Relaxed surfaces of TaNb4Fe4Ge4 (I4/m)

Miller indices refer to the conventional cell with roughly a = 10.4 Å, c = 3.6 Å. A slab's termination, or an adsorbate's site, needn't be the most stable one. Unless it was free, the lattice is the bulk crystal's, which may come from another functional.

A (231) slab (20 Fe, 20 Ge, 20 Nb and 5 Ta atoms, net moment 51.1 μB), relaxed in r2SCAN:
65
Lattice="7.6418 0 0 2.0662 11.3982 0 0 0 25.2971" pbc="T T F"
Ge 4.875 4.75 7.336
Ge 7.225 11.021 7.726
Nb 6.976 6.387 7.843
Fe 5.714 9.11 7.981
Nb 4.435 2.254 8.051
Fe 4.152 7.008 8.098
Ge 1.728 7.333 8.213
Ge 1.711 2.217 8.323
Ta 7.148 3.683 8.369
Fe 3.131 9.346 8.369
Fe 4.688 11.324 8.411
Nb 2.399 4.767 8.571
Nb 7.305 0.57 8.92
Nb 7.913 9.076 9.735
Ge 5.761 7.433 9.842
Fe 4.466 0.195 10.054
Nb 5.201 4.867 10.098
Ge 5.815 2.243 10.258
Fe 3.346 2.563 10.35
Fe 4.953 9.659 10.279
Ta 8.06 6.141 10.403
Fe 1.82 0.677 10.623
Ge 2.545 10.031 10.644
Nb 3.123 7.4 10.695
Nb 8.164 3.188 10.967
Ge 2.669 4.818 11.147
Nb 6.696 0.336 12.041
Ge 6.652 10.05 11.961
Fe 3.74 0.844 12.383
Ge 6.714 4.9 12.376
Nb 6.133 7.527 12.383
Fe 5.223 3.056 12.46
Ta 8.882 8.777 12.649
Fe 2.832 3.101 12.837
Ge 1.341 1.256 12.921
Fe 4.315 5.313 12.914
Nb 3.988 10.028 12.914
Nb 1.359 5.821 13.256
Ge 3.469 7.505 13.336
Ge 5.386 1.339 14.15
Nb 7.533 2.969 14.33
Nb 6.998 10.155 14.602
Fe 6.235 5.48 14.674
Ge 7.576 7.524 14.653
Ta 7.637 0.016 14.894
Fe 4.709 3.593 14.947
Ge 2.24 3.914 15.039
Fe 5.168 7.896 15.018
Nb 2.855 1.289 15.199
Fe 3.589 5.961 15.243
Ge 4.36 10.122 15.455
Nb 2.208 8.479 15.562
Nb 8.392 5.587 16.377
Nb 5.657 1.39 16.726
Ta 0.907 2.474 16.928
Fe 5.433 6.231 16.886
Fe 6.99 8.209 16.928
Ge 6.344 3.94 16.974
Ge 8.393 10.222 17.084
Nb 3.62 3.903 17.246
Fe 5.969 10.547 17.199
Fe 4.407 8.445 17.316
Nb 3.145 11.168 17.454
Ge 2.896 6.534 17.571
Ge 3.18 1.407 17.961

A (301) slab (20 Fe, 20 Ge, 20 Nb and 5 Ta atoms, net moment 50.2 μB), relaxed in r2SCAN:
65
Lattice="9.1466 0 0 3.1073 8.6027 0 0 0 26.3369" pbc="T T F"
Ge 5.164 4.488 7.377
Ge 9.398 3.41 7.551
Fe 7.112 5.988 7.598
Fe 9.044 7.762 7.887
Nb 8.289 1.018 8.146
Nb 2.671 4.446 8.109
Ge 6.828 8.399 8.067
Ta 1.88 1.517 8.402
Ge 11.222 7.011 8.502
Nb 5.112 1.989 8.6
Nb 4.641 7.058 8.595
Fe 7.263 3.848 8.695
Fe 9.317 5.503 8.867
Fe 5.207 4.629 9.867
Fe 7.145 6.385 9.905
Ge 3.24 3.061 10.13
Ge 7.28 1.952 10.275
Nb 9.733 3.038 10.377
Nb 9.312 8.104 10.417
Ta 12.24 8.579 10.628
Nb 3.043 0.462 10.856
Nb 2.498 5.662 10.905
Ge 5.024 6.702 11.17
Fe 5.182 2.333 11.349
Ge 9.025 5.573 11.281
Fe 7.078 4.068 11.461
Ge 1.133 1.56 12.474
Fe 2.937 3.132 12.48
Fe 4.948 4.725 12.556
Ge 5.223 0.385 12.721
Nb 7.686 1.503 12.904
Nb 7.198 6.646 12.933
Ta 10.182 7.148 13.168
Nb 9.571 4.191 13.433
Nb 4.02 7.651 13.403
Ge 2.888 5.309 13.616
Fe 3.163 0.969 13.781
Fe 5.174 2.562 13.857
Ge 6.978 4.134 13.863
Fe 1.033 1.626 14.876
Fe 2.929 3.361 14.988
Ge 8.233 0.121 15.056
Ge 6.195 7.594 15.167
Nb 5.612 0.032 15.432
Nb 5.068 5.232 15.481
Ta 8.124 5.718 15.709
Nb 11.052 6.193 15.92
Nb 7.525 2.656 15.96
Ge 9.978 3.742 16.062
Ge 4.871 2.633 16.207
Fe 4.074 7.911 16.432
Fe 2.904 1.065 16.47
Fe 7.941 0.191 17.47
Fe 0.847 1.846 17.641
Nb 2.999 3.705 17.737
Nb 6.578 7.239 17.742
Ge 9.143 7.286 17.835
Ta 6.231 4.177 17.935
Nb 5.44 1.248 18.228
Nb 8.969 4.676 18.191
Ge 4.39 5.898 18.27
Fe 11.32 6.534 18.45
Fe 4.106 8.309 18.739
Ge 7.86 2.284 18.786
Ge 2.947 1.206 18.96

A (321) slab (20 Fe, 20 Ge, 20 Nb and 5 Ta atoms, net moment 49.8 μB), relaxed in r2SCAN with the first 21 atoms held:
65
Lattice="7.6418 0 0 -2.0662 11.3982 0 0 0 25.4642" pbc="T T F"
Fe 0.254 9.32 10.717
Fe 3.089 0.39 10.931
Nb 4.07 3.149 10.885
Fe 2.843 9.94 10.945
Ge 1.427 2.133 11.097
Nb 5.04 8.018 11.184
Ge 5.479 0.868 11.252
Ta 5.989 5.241 11.958
Nb 6.938 2.465 12.732
Ge -1.143 9.615 12.664
Ge 2.909 8.35 12.819
Fe 1.493 0.543 12.971
Nb 0.265 7.333 13.031
Fe 1.247 10.093 12.984
Nb 3.244 5.77 13.139
Fe 4.082 1.163 13.199
Fe 2.262 3.011 13.185
Ge 0.601 4.754 13.351
Nb 4.214 10.639 13.438
Ge 4.652 3.488 13.506
Ta 5.162 7.862 14.212
Ta 7.533 0.571 7.887
Ge 0.528 4.356 8.033
Ge 4.58 3.166 8.114
Fe 2.907 4.95 8.515
Fe 1.1 6.744 8.499
Ge 4.153 9.773 8.502
Ge 0.214 10.976 8.45
Nb -1.127 8.65 8.624
Nb 2.085 2.238 8.671
Nb 4.8 0.623 8.79
Fe 3.67 7.422 8.787
Fe 1.795 9.152 8.824
Nb 5.872 5.388 9.018
Ta 6.774 2.713 9.681
Nb -1.947 11.243 10.398
Ge -0.285 6.952 10.47
Ge 3.755 5.724 10.592
Fe 2.101 7.444 10.728
Nb 1.145 4.711 10.788
Ge 0.089 0.861 14.889
Nb 6.093 5.059 15.035
Ge 2.153 11.017 15.05
Fe 2.505 1.39 15.345
Fe 0.621 3.246 15.316
Nb -0.502 9.98 15.299
Fe 1.419 5.636 15.437
Nb 2.358 8.41 15.369
Fe 3.308 3.762 15.501
Ge -0.244 7.373 15.575
Ge 3.78 6.167 15.692
Nb 5.475 1.904 15.815
Ta 4.4 10.404 16.465
Nb 5.272 7.751 17.129
Nb 0.862 1.146 17.338
Fe 1.742 3.918 17.414
Fe -0.118 5.673 17.394
Nb 1.407 10.867 17.465
Ge 3.428 2.124 17.649
Ge 6.961 3.302 17.576
Nb 4.647 4.547 17.567
Fe 0.596 8.24 17.618
Fe 2.384 6.417 17.659
Ge -1.08 10.002 18.035
Ge 2.981 8.806 18.102

A (100) slab (12 Fe, 12 Ge, 12 Nb and 3 Ta atoms, net moment 32.6 μB), relaxed in r2SCAN:
39
Lattice="3.5541 0 0 0 10.5109 0 0 0 30.6313" pbc="T T F"
Ge 0 0.806 7.421
Nb 1.777 9.508 8.157
Nb 1.777 2.161 8.876
Fe 0 4.368 8.92
Fe 1.777 6.133 9.218
Ge 0 7.892 9.244
Ta 0 0.04 10.088
Ge 0 2.667 10.779
Fe 1.777 4.308 10.857
Fe 0 6.145 11.044
Nb 1.777 8.391 11.333
Nb 1.777 1.33 12.182
Ge 1.777 5.92 12.696
Ge 0 9.824 12.662
Nb 0 3.959 13.254
Nb 0 7.347 13.995
Fe 1.777 9.656 14.288
Fe 0 1.021 14.456
Ge 1.777 2.646 14.666
Ta 1.777 5.255 15.316
Ge 1.777 7.865 15.965
Fe 0 9.49 16.176
Fe 1.777 0.855 16.343
Nb 0 3.163 16.637
Nb 0 6.552 17.377
Ge 1.777 4.591 17.935
Ge 0 0.687 17.969
Nb 1.777 9.181 18.449
Nb 1.777 2.119 19.298
Fe 0 4.366 19.587
Fe 1.777 6.203 19.774
Ge 0 7.844 19.852
Ta 0 10.471 20.543
Ge 0 2.619 21.387
Fe 1.777 4.378 21.413
Fe 0 6.143 21.711
Nb 1.777 8.35 21.755
Nb 1.777 1.003 22.474
Ge 0 9.705 23.21

A (121) slab (16 Fe, 16 Ge, 16 Nb and 4 Ta atoms, net moment 41.6 μB), relaxed in r2SCAN with the first 20 atoms held:
52
Lattice="7.6418 0 0 1.2397 9.0622 0 0 0 26.3893" pbc="T T F"
Ge 5.801 8.52 11.188
Nb 8.177 4.056 11.381
Ta 8.055 7.084 11.532
Nb 6.693 1.051 11.683
Ge 2.667 5.649 11.876
Nb 3.158 8.206 12.177
Fe 3.726 1.447 12.272
Fe 5.322 3.46 12.63
Ge 1.337 1.718 12.779
Ge 6.718 5.367 13.12
Fe 2.733 3.625 13.269
Fe 4.329 5.638 13.628
Nb 6.137 7.941 13.722
Ge 5.388 1.435 14.023
Nb 1.362 6.034 14.216
Ta 0 0 14.367
Nb 7.52 3.028 14.518
Ge 3.493 7.627 14.711
Nb 2.745 1.121 15.012
Fe 4.553 3.424 15.107
Ge 5.133 1.399 7.469
Fe 2.736 1.558 8.234
Ge 4.923 6.478 8.169
Nb 4.442 3.898 8.287
Ge 1.719 3.771 8.574
Nb 7.289 2.075 8.748
Ta 7.183 5.235 8.925
Nb 6.966 8.153 8.933
Nb 2.399 6.198 9.385
Fe 4.183 8.503 9.411
Ge 1.763 8.772 9.692
Fe 4.498 1.469 9.86
Fe 1.818 1.694 10.432
Ge 5.867 3.414 10.365
Fe 3.386 3.625 10.649
Nb 5.25 5.974 10.886
Fe 6.153 5.374 15.475
Ge 2.133 3.729 15.558
Ge 7.563 7.354 15.944
Fe 3.539 5.667 16.156
Fe 5.178 7.689 16.447
Nb 5.661 0.819 16.513
Ta 0.791 1.848 16.955
Nb 2.254 8.022 16.982
Ge 6.236 3.27 17.231
Nb 8.261 5.048 17.195
Nb 3.535 3.209 17.607
Ge 3.053 0.657 17.769
Fe 5.263 5.382 17.81
Fe 6.853 7.095 18.244
Ge 2.748 5.65 18.583
Fe 4.372 7.438 18.629

A (210) slab (20 Fe, 20 Ge, 20 Nb and 5 Ta atoms, net moment 54.5 μB), relaxed in r2SCAN:
65
Lattice="3.5541 0 0 0 23.5032 0 0 0 26.8993" pbc="T T F"
Fe 0 18.323 7.621
Ge 0 15.878 8.112
Ge 0 12.133 8.393
Fe 1.777 19.896 8.356
Ge 0 1.938 8.74
Nb 1.777 23.438 8.776
Ta 1.777 7.098 8.944
Nb 0 9.356 8.879
Nb 1.777 14.191 9.043
Fe 1.777 17.286 9.009
Ge 0 21.47 9.046
Nb 0 4.73 9.215
Fe 1.777 11.369 9.923
Fe 0 19.076 9.951
Nb 1.777 2.561 10.665
Ge 1.777 9.05 10.771
Fe 0 13.004 10.841
Ta 0 0.026 10.893
Ge 1.777 5.352 10.924
Nb 0 16.153 10.958
Nb 1.777 20.996 11.155
Ge 1.777 18.16 11.332
Nb 0 7.269 11.441
Fe 0 10.458 11.612
Ge 1.777 14.365 11.758
Fe 0 4.402 12.192
Fe 1.777 12.032 12.54
Ge 0 2.032 12.644
Ge 0 21.733 12.936
Nb 0 18.892 13.133
Nb 1.777 0.238 13.347
Fe 1.777 6.028 13.289
Ta 1.777 16.452 13.45
Fe 1.777 3.373 13.61
Nb 1.777 9.163 13.553
Nb 0 14.013 13.767
Ge 0 11.171 13.963
Ge 0 7.369 14.255
Fe 1.777 20.873 14.36
Fe 0 5 14.708
Ge 1.777 18.539 15.142
Fe 0 22.446 15.287
Nb 0 2.132 15.459
Ge 1.777 14.744 15.567
Nb 1.777 11.908 15.745
Nb 0 16.751 15.941
Ge 1.777 4.05 15.975
Ta 0 9.375 16.006
Ge 1.777 0.351 16.129
Fe 0 19.901 16.058
Nb 1.777 6.84 16.235
Fe 0 13.828 16.948
Fe 1.777 21.536 16.976
Nb 0 4.672 17.684
Ge 0 11.434 17.854
Fe 1.777 15.618 17.89
Nb 1.777 18.713 17.856
Nb 0 0.046 18.02
Ta 1.777 2.303 17.956
Nb 1.777 9.467 18.123
Ge 0 7.464 18.16
Fe 1.777 13.008 18.543
Ge 0 20.771 18.506
Ge 0 17.026 18.788
Fe 0 14.581 19.278
